Relaxed structures: Fd-3m Bi2Ru2O7(100) on Pm-3m VRh3(100)

1 cell of Bi2Ru2O7(100) on 4 of VRh3(100), with [01-1] along [010]; the film is strained by +3.9% and +3.9% in the plane and −2.3% along its normal. The learned potential PET-MAD placed the film on the substrate, for up to three pairs of terminations. DFT then relaxed up to 6 Å on each side of the interface, with the rest of the substrate held and the rest of the film rigid, and the same atoms of each slab alone.

The interface (10 Bi, 35 O, 48 Rh, 10 Ru and 16 V atoms), relaxed in r2SCAN+rVV10:
119
Lattice="7.5386 0 0 0 7.5386 0 0 0 40.32" pbc="T T F"
Rh 1.887 0 7.145
Rh 5.656 0 7.145
Rh 0.001 1.886 7.146
Rh 3.77 1.886 7.146
Rh 1.887 3.769 7.145
Rh 5.656 3.769 7.145
Rh 0.001 5.655 7.146
Rh 3.77 5.655 7.146
V 0.004 0.002 8.833
V 3.773 0.002 8.833
V 0.004 3.771 8.833
V 3.773 3.771 8.833
Rh 1.881 1.884 8.921
Rh 5.651 1.884 8.921
Rh 1.881 5.654 8.921
Rh 5.651 5.654 8.921
Rh 1.882 0 10.803
Rh 5.652 0 10.803
Rh -0.001 1.884 10.803
Rh 3.769 1.884 10.803
Rh 1.882 3.769 10.803
Rh 5.652 3.769 10.803
Rh -0.001 5.654 10.803
Rh 3.769 5.654 10.803
V 0 0 12.643
V 3.769 0 12.643
Rh 1.885 1.885 12.643
Rh 5.654 1.885 12.643
V 0 3.769 12.643
V 3.769 3.769 12.643
Rh 1.885 5.654 12.643
Rh 5.654 5.654 12.643
Rh 1.885 0 14.528
Rh 5.654 0 14.528
Rh 0 1.885 14.528
Rh 3.769 1.885 14.528
Rh 1.885 3.769 14.528
Rh 5.654 3.769 14.528
Rh 0 5.654 14.528
Rh 3.769 5.654 14.528
Rh 1.872 1.906 16.413
Rh 5.664 1.878 16.419
V 0.028 3.784 16.353
V 3.744 3.763 16.366
Rh 1.891 5.63 16.414
Rh 5.647 5.668 16.41
V 3.796 7.536 16.353
V 7.517 7.521 16.36
Rh 1.878 7.533 18.228
Rh 0.001 1.909 18.337
Rh 3.754 1.893 18.278
Rh 5.651 3.798 18.282
Rh -0.001 5.638 18.271
Rh 3.766 5.68 18.305
Rh 5.657 7.537 18.339
Rh 1.887 3.779 18.383
V 0.118 0.04 20.053
V 3.927 3.745 20.056
V 7.402 3.699 20.14
V 3.632 7.501 20.106
Rh 1.937 1.777 20.181
Rh 5.602 1.907 20.157
Rh 1.848 5.71 20.216
Rh 5.686 5.662 20.215
O 4.385 2.901 21.63
O 0.036 0.389 21.819
O 7.369 3.244 21.905
O 3.714 0.024 21.996
Ru 5.657 0.265 22.02
Bi 2.086 3.681 22.163
O 5.843 5.865 22.178
O 1.526 6.021 22.236
O 1.952 1.589 22.693
Ru 3.89 1.571 23.341
Ru 0.022 1.639 23.366
Bi 3.604 5.805 23.596
Bi 0.038 5.512 23.696
O 5.711 1.735 24.259
O 0.287 0.084 24.624
O 3.528 3.131 24.645
O 3.469 0.164 24.7
O 0.502 3.02 24.664
O 5.423 5.591 24.787
O 1.948 5.453 25.17
Ru 1.917 3.512 25.926
Bi 5.423 3.603 25.954
Ru 1.871 7.355 25.952
Bi 5.791 7.362 26.055
O 1.989 1.686 26.706
O 3.481 3.983 27.15
O 0.421 6.861 27.124
O 5.695 1.781 27.189
O 0.382 3.91 27.2
O 3.333 7.012 27.259
O 5.696 5.398 27.666
Bi 3.667 1.467 28.352
Ru 0.083 5.481 28.39
Bi 0.018 1.859 28.503
Ru 3.828 5.462 28.491
O 1.919 5.522 29.24
O 7.303 3.899 29.626
O 4.318 7.062 29.596
O 4.348 4.126 29.697
O 7.325 7.025 29.656
O 1.873 1.657 29.78
O 5.891 1.747 30.223
Ru 5.72 3.627 30.871
Ru 5.777 7.402 30.874
Bi 1.648 7.199 30.973
Bi 1.638 3.642 31.117
O 5.809 5.525 31.509
O 7.263 3.513 32.15
O 7.336 7.478 32.169
O 4.634 0.323 32.326
O 1.554 5.438 32.45
O 4.675 3.292 32.46
O 2.082 1.947 32.745
Ru 3.832 1.787 32.925
Bi 7.114 5.51 33.181

The strained slab of Fd-3m Bi2Ru2O7(100) alone (10 Bi, 35 O and 10 Ru atoms), relaxed in r2SCAN+rVV10:
55
Lattice="7.5386 0 0 0 7.5386 0 0 0 25.6" pbc="T T F"
Bi 1.955 3.103 6.793
Ru 5.693 7.352 7.065
O 5.668 5.594 7.335
O 1.99 5.077 7.56
O 4.205 0.556 7.705
O 7.162 0.592 7.693
O 3.958 3.258 7.823
O 7.497 3.312 7.773
O 1.924 1.794 8.489
Bi 3.783 5.16 8.889
Bi 0.168 5.146 8.956
Ru 3.809 1.73 9.15
Ru 0.044 1.778 9.107
O 5.691 1.716 9.745
O 3.353 0.323 10.349
O 0.398 3.284 10.32
O 3.498 3.309 10.343
O 5.776 5.467 10.26
O 0.352 0.325 10.392
O 1.925 5.468 10.77
Bi 5.915 7.415 11.427
Ru 1.917 7.343 11.529
Ru 1.926 3.626 11.579
Bi 5.566 3.75 11.703
O 1.986 1.692 12.327
O 0.418 6.867 12.745
O 5.692 1.787 12.81
O 0.378 3.916 12.821
O 3.478 3.99 12.771
O 3.329 7.018 12.88
O 5.692 5.405 13.287
Bi 3.663 1.473 13.973
Ru 0.079 5.487 14.011
Bi 0.015 1.866 14.124
Ru 3.824 5.468 14.112
O 1.916 5.529 14.861
O 7.299 3.905 15.248
O 4.314 7.068 15.217
O 4.345 4.132 15.318
O 7.321 7.031 15.277
O 1.869 1.663 15.401
O 5.887 1.753 15.844
Ru 5.716 3.633 16.493
Ru 5.773 7.408 16.495
Bi 1.644 7.205 16.594
Bi 1.634 3.649 16.738
O 5.805 5.531 17.131
O 7.259 3.52 17.771
O 7.332 7.484 17.79
O 4.63 0.329 17.947
O 4.672 3.298 18.082
O 1.55 5.444 18.071
O 2.079 1.954 18.366
Ru 3.829 1.793 18.546
Bi 7.111 5.516 18.802

The interface (10 Bi, 35 O, 48 Rh, 10 Ru and 16 V atoms), relaxed in r2SCAN+rVV10:
119
Lattice="7.5386 0 0 0 7.5386 0 0 0 40.32" pbc="T T F"
Rh 1.877 1.884 6.614
Rh 5.646 1.884 6.614
Rh 1.877 5.654 6.614
Rh 5.646 5.654 6.614
V 0.008 3.767 6.82
V 3.777 3.767 6.82
V 0.008 7.536 6.82
V 3.777 7.536 6.82
Rh 3.768 1.882 8.506
Rh 7.537 1.882 8.506
Rh 1.883 3.768 8.507
Rh 5.652 3.768 8.507
Rh 3.768 5.651 8.506
Rh 7.537 5.651 8.506
Rh 1.883 7.537 8.507
Rh 5.652 7.537 8.507
Rh 1.883 1.884 10.407
Rh 5.652 1.884 10.407
Rh 1.883 5.653 10.407
Rh 5.652 5.653 10.407
V 0.001 0 10.481
V 3.77 0 10.481
V 0.001 3.769 10.481
V 3.77 3.769 10.481
Rh 1.885 0 12.286
Rh 5.654 0 12.286
Rh 0 1.885 12.286
Rh 3.769 1.885 12.286
Rh 1.885 3.769 12.286
Rh 5.654 3.769 12.286
Rh 0 5.654 12.286
Rh 3.769 5.654 12.286
V 0 0 14.171
V 3.769 0 14.171
Rh 1.885 1.885 14.171
Rh 5.654 1.885 14.171
V 0 3.769 14.171
V 3.769 3.769 14.171
Rh 1.885 5.654 14.171
Rh 5.654 5.654 14.171
Rh 3.776 1.884 16.032
Rh 7.532 1.884 16.029
Rh 1.881 3.772 15.999
Rh 5.654 3.762 15.993
Rh 0.007 5.648 16.025
Rh 3.758 5.646 16.005
Rh 1.883 7.538 16.022
Rh 5.653 7.535 16.058
Rh 1.87 1.918 17.889
Rh 5.666 1.951 17.922
Rh 1.897 5.615 17.907
Rh 5.62 5.57 17.873
V 0.054 0.035 17.98
V 3.731 7.528 17.994
V 3.787 3.777 18.061
V 7.516 3.753 18.064
Rh 5.671 7.486 19.57
Rh 3.722 1.845 19.688
Rh 0.042 1.868 19.73
Rh 3.791 5.696 19.739
Rh 7.527 5.661 19.681
Rh 1.885 7.507 19.713
Rh 1.942 3.771 19.791
Rh 5.636 3.79 19.8
Ru 1.707 5.782 21.623
Bi 5.605 1.442 21.732
O 2.23 3.946 21.808
O 5.481 3.655 21.931
O 0.487 6.734 22.491
O 3.375 6.142 22.637
O 3.621 1.615 22.688
O 0.021 1.756 22.701
O 5.638 0.026 23.391
Bi 3.753 3.859 23.404
Bi 7.341 3.674 23.878
Ru 3.772 0.062 23.979
Ru 7.508 0.144 23.994
O 1.885 0.04 24.689
O 1.775 3.843 24.817
O 4.286 1.343 25.234
O 7.273 1.696 25.178
O 4.066 6.07 25.176
O 7.247 6.152 25.21
O 5.753 3.781 25.595
Bi 1.956 5.807 26.177
Ru 5.678 1.911 26.378
Ru 5.637 5.668 26.379
Bi 1.82 2.076 26.503
O 5.767 0.014 27.143
O 1.935 0.109 27.626
O 4.16 2.238 27.638
O 7.26 2.311 27.587
O 4.2 5.189 27.562
O 7.111 5.339 27.697
O 1.935 3.726 28.103
Ru 3.861 3.808 28.827
Bi 7.445 7.333 28.789
Bi 3.797 0.187 28.94
Ru 0.067 3.79 28.928
O 5.698 3.85 29.677
O 0.557 5.389 30.033
O 3.542 2.226 30.064
O 0.588 2.454 30.134
O 3.564 5.352 30.093
O 5.651 7.523 30.217
O 2.131 0.075 30.66
Ru 1.959 1.954 31.309
Ru 2.017 5.729 31.312
Bi 5.426 5.526 31.41
Bi 5.416 1.97 31.555
O 2.048 3.852 31.947
O 3.503 1.841 32.587
O 3.575 5.805 32.606
O 0.873 6.189 32.763
O 0.915 1.62 32.898
O 5.332 3.766 32.887
O 5.861 0.275 33.183
Ru 0.072 0.115 33.362
Bi 3.354 3.838 33.618
